Relaxed surfaces of NiCuBe2 (Fm-3m)

Miller indices refer to the conventional cell with roughly a = 5.3 Å. A slab's termination, or an adsorbate's site, needn't be the most stable one. Unless it was free, the lattice is the bulk crystal's, which may come from another functional.

A (110) slab (8 Be, 4 Cu and 4 Ni atoms), relaxed in r2SCAN:
16
Lattice="3.7229 0 0 0 5.2649 0 0 0 19.7243" pbc="T T F"
Be 1.861 1.257 7.069
Cu 0 2.632 7.095
Be 1.861 4.008 7.069
Ni 0 0 7.179
Be 0 1.305 8.915
Ni 1.861 2.632 8.929
Be 0 3.96 8.915
Cu 1.861 0 8.99
Cu 0 2.632 10.735
Ni 0 0 10.795
Be 1.861 1.327 10.809
Be 1.861 3.938 10.809
Ni 1.861 2.632 12.545
Cu 1.861 0 12.629
Be 0 1.375 12.655
Be 0 3.89 12.655

A (110) slab with H added as an adsorbate (16 Be, 8 Cu, 1 H and 8 Ni atoms), relaxed in r2SCAN with the first 16 atoms held:
33
Lattice="3.7229 5.2649 0 -3.7229 5.2649 0 0 0 19.7243" pbc="T T F"
Cu 0 2.632 5.845
Be -1.861 4.008 5.819
Be 1.861 4.008 5.819
Be -1.861 6.522 5.819
Be 1.861 6.522 5.819
Cu 0 7.897 5.845
Ni 0 0 5.929
Ni 0 5.265 5.929
Be 0 1.305 7.665
Ni -1.861 2.632 7.679
Ni 1.861 2.632 7.679
Be 0 3.96 7.665
Cu -1.861 5.265 7.74
Cu 1.861 5.265 7.74
Be 0 6.57 7.665
Be 0 9.225 7.665
Cu 0.007 2.639 9.48
Be 1.862 3.935 9.509
Ni 0.007 5.247 9.531
Cu -0.008 7.899 9.479
Ni -0.007 10.516 9.544
Be -1.858 3.937 9.56
Be -1.861 6.589 9.576
Be 1.859 6.58 9.565
Ni -1.846 2.613 11.29
Ni 1.885 2.683 11.313
Be 0.029 1.362 11.361
Be 0.012 3.886 11.424
Cu -1.838 5.266 11.367
Cu 1.882 5.257 11.379
Be 0 6.641 11.357
Be 0.063 9.156 11.369
H 1.372 3.86 12.322

A (110) slab with H added as an adsorbate (16 Be, 8 Cu, 1 H and 8 Ni atoms), relaxed in r2SCAN with the first 16 atoms held:
33
Lattice="3.7229 5.2649 0 -3.7229 5.2649 0 0 0 19.7243" pbc="T T F"
Cu 0 2.632 5.845
Be -1.861 4.008 5.819
Be 1.861 4.008 5.819
Be -1.861 6.522 5.819
Be 1.861 6.522 5.819
Cu 0 7.897 5.845
Ni 0 0 5.929
Ni 0 5.265 5.929
Be 0 1.305 7.665
Ni -1.861 2.632 7.679
Ni 1.861 2.632 7.679
Be 0 3.96 7.665
Cu -1.861 5.265 7.74
Cu 1.861 5.265 7.74
Be 0 6.57 7.665
Be 0 9.225 7.665
Cu -0.004 2.632 9.455
Be 1.86 3.923 9.54
Be -1.863 6.607 9.54
Cu 0.024 7.897 9.49
Be -1.864 3.941 9.555
Ni -0.016 5.249 9.552
Ni 3.707 5.281 9.552
Be 1.859 6.589 9.555
Ni -1.859 7.897 11.275
Ni 1.807 7.897 11.321
Be -0.053 1.425 11.415
Be -0.053 3.84 11.415
Cu 1.817 5.231 11.352
Cu -1.905 5.299 11.352
Be -0.033 6.629 11.379
Be -0.033 9.165 11.379
H -0.745 2.632 12.377

A (110) slab with CH3 added as an adsorbate (16 Be, 1 C, 8 Cu, 3 H and 8 Ni atoms), relaxed in r2SCAN with the first 16 atoms held:
36
Lattice="3.7229 5.2649 0 -3.7229 5.2649 0 0 0 19.7243" pbc="T T F"
Cu 0 2.632 5.845
Be -1.861 4.008 5.819
Be 1.861 4.008 5.819
Be -1.861 6.522 5.819
Be 1.861 6.522 5.819
Cu 0 7.897 5.845
Ni 0 0 5.929
Ni 0 5.265 5.929
Be 0 1.305 7.665
Ni -1.861 2.632 7.679
Ni 1.861 2.632 7.679
Be 0 3.96 7.665
Cu -1.861 5.265 7.74
Cu 1.861 5.265 7.74
Be 0 6.57 7.665
Be 0 9.225 7.665
Cu 0.011 2.65 9.494
Be -1.858 3.938 9.55
Be 1.871 3.928 9.531
Ni 0.012 5.236 9.543
Cu -0.006 7.896 9.47
Ni -0.004 10.517 9.534
Be -1.856 6.607 9.588
Be 1.862 6.566 9.573
Be 0.047 1.341 11.32
Ni -1.829 2.615 11.279
Be 0.019 6.644 11.322
Be 0.109 9.161 11.324
Cu -1.819 5.259 11.359
Cu 1.91 5.254 11.393
Ni -1.802 7.948 11.359
Be 0.044 3.888 11.499
C 1.264 3.858 13.01
H 1.76 2.97 13.43
H 0.245 3.863 13.43
H 1.768 4.731 13.454

A (110) slab with CH3 added as an adsorbate (16 Be, 1 C, 8 Cu, 3 H and 8 Ni atoms), relaxed in r2SCAN with the first 16 atoms held:
36
Lattice="3.7229 5.2649 0 -3.7229 5.2649 0 0 0 19.7243" pbc="T T F"
Cu 0 2.632 5.845
Be -1.861 4.008 5.819
Be 1.861 4.008 5.819
Be -1.861 6.522 5.819
Be 1.861 6.522 5.819
Cu 0 7.897 5.845
Ni 0 0 5.929
Ni 0 5.265 5.929
Be 0 1.305 7.665
Ni -1.861 2.632 7.679
Ni 1.861 2.632 7.679
Be 0 3.96 7.665
Cu -1.861 5.265 7.74
Cu 1.861 5.265 7.74
Be 0 6.57 7.665
Be 0 9.225 7.665
Cu 0.008 2.632 9.485
Be -1.865 3.917 9.518
Be 1.858 6.613 9.518
Cu -0.029 7.897 9.488
Be 1.878 3.932 9.558
Ni 0.031 5.228 9.554
Ni -3.692 5.302 9.554
Be -1.845 6.597 9.558
Ni -1.853 2.632 11.247
Cu -1.78 5.212 11.33
Cu 1.943 5.318 11.33
Be 0.073 6.611 11.356
Ni -1.759 7.897 11.352
Be 0.073 9.184 11.356
Be 0.091 1.446 11.476
Be 0.091 3.818 11.476
C 0.757 2.632 13.013
H 0.186 1.767 13.392
H 0.186 3.498 13.392
H 1.714 2.632 13.548

A (110) slab with CH3 added as an adsorbate (16 Be, 1 C, 8 Cu, 3 H and 8 Ni atoms), relaxed in r2SCAN with the first 16 atoms held:
36
Lattice="3.7229 5.2649 0 -3.7229 5.2649 0 0 0 19.7243" pbc="T T F"
Cu 0 2.632 5.845
Be -1.861 4.008 5.819
Be 1.861 4.008 5.819
Be -1.861 6.522 5.819
Be 1.861 6.522 5.819
Cu 0 7.897 5.845
Ni 0 0 5.929
Ni 0 5.265 5.929
Be 0 1.305 7.665
Ni -1.861 2.632 7.679
Ni 1.861 2.632 7.679
Be 0 3.96 7.665
Cu -1.861 5.265 7.74
Cu 1.861 5.265 7.74
Be 0 6.57 7.665
Be 0 9.225 7.665
Cu 0.019 2.598 9.495
Be 1.851 3.947 9.532
Ni 3.71 5.265 9.515
Be 1.851 6.582 9.532
Cu 0.019 7.931 9.495
Be -1.855 3.946 9.561
Ni -0.041 5.265 9.561
Be -1.855 6.584 9.561
Ni -1.777 2.584 11.271
Cu 1.862 5.265 11.321
Ni -1.777 7.945 11.271
Be 0.084 3.859 11.368
Cu -1.751 5.265 11.413
Be 0.084 6.67 11.368
Be 0.112 1.271 11.481
Be 0.112 9.259 11.481
C -3.004 5.265 13.063
H 0.118 0.867 13.386
H 0.118 9.663 13.386
H -2.102 5.265 13.681
